Relaxed structures: In0.25Al0.625Ga0.125N/GaN on GaN(0001)

Each layer is strained to the substrate's lattice, and an alloy is one quasirandom cell.

A superlattice of the two layers (Al14Ga28In6N48), relaxed in r2SCAN:
96
Lattice="6.364 0 0 -3.182 5.5114 0 0 0 31.2668" pbc="T T T"
N -1.679 4.709 0.645
N 0.013 1.689 0.661
N 3.18 1.79 0.716
N 1.691 4.699 0.679
Al 1.584 0.925 1.341
Al 4.79 0.945 1.318
In -0.009 3.667 1.325
Ga 3.205 3.674 1.301
N 4.785 1.074 3.221
N 3.287 3.58 3.238
N 1.59 0.966 3.289
N -0.087 3.583 3.423
Al 3.2 1.842 3.91
Al -0.008 1.829 3.964
Ga -1.603 4.595 3.961
In 1.626 4.615 3.96
N 3.187 1.843 5.847
N -0.008 1.829 5.887
N -1.604 4.581 5.916
N 1.592 4.578 6.065
Al 1.594 0.906 6.444
Al 4.765 0.915 6.496
Al -0.015 3.678 6.532
Al 3.19 3.674 6.537
N 1.602 0.78 8.292
N 4.761 0.799 8.339
N 3.189 3.796 8.431
N -0.008 3.808 8.452
In 0.011 1.814 9.137
Al -1.605 4.62 9.058
Al 1.604 4.618 9.05
In 3.169 1.828 9.172
N -1.683 4.726 10.978
N 1.684 4.715 10.994
N 0.009 1.702 11.255
N 3.173 1.796 11.304
Ga 3.196 3.717 11.736
Al 1.579 0.904 11.838
Al 4.785 0.921 11.81
In -0.011 3.723 11.772
N 4.777 1.039 13.702
N 3.28 3.597 13.69
N 1.588 0.941 13.764
N -0.092 3.587 13.878
Al 3.195 1.835 14.346
Al -0.013 1.815 14.401
Ga -1.607 4.593 14.446
In 1.619 4.601 14.476
N -0.011 1.814 16.318
N 3.179 1.834 16.283
N -1.609 4.587 16.398
N 1.586 4.586 16.575
Ga 1.589 0.925 17
Ga 4.76 0.942 17.047
Ga -0.027 3.641 17.043
Ga 3.191 3.641 17.063
N 1.589 0.92 18.965
N 4.765 0.93 18.997
N -0.017 3.658 18.995
N 3.186 3.656 19.007
Ga -0.002 1.829 19.636
Ga 3.173 1.828 19.647
Ga -1.595 4.593 19.627
Ga 1.583 4.587 19.604
N 0 1.831 21.585
N 3.177 1.831 21.593
N -1.593 4.594 21.579
N 1.587 4.59 21.567
Ga 1.587 0.913 22.229
Ga 4.772 0.911 22.219
Ga -0.001 3.673 22.214
Ga 3.178 3.675 22.215
N 1.59 0.916 24.179
N 4.775 0.915 24.172
N 0.001 3.675 24.168
N 3.182 3.676 24.169
Ga -0.001 1.84 24.811
Ga 3.185 1.838 24.803
Ga -1.589 4.589 24.814
Ga 1.591 4.59 24.813
N 0.002 1.843 26.764
N 3.188 1.841 26.752
N -1.586 4.59 26.769
N 1.593 4.592 26.768
Ga 1.599 0.924 27.385
Ga 4.773 0.922 27.395
Ga 0.005 3.675 27.421
Ga 3.185 3.671 27.405
N 1.604 0.929 29.327
N 4.772 0.927 29.342
N 0.008 3.676 29.39
N 3.186 3.667 29.358
Ga 0.01 1.814 29.988
Ga 3.184 1.831 30.011
Ga -1.601 4.617 29.979
Ga 1.613 4.613 29.998
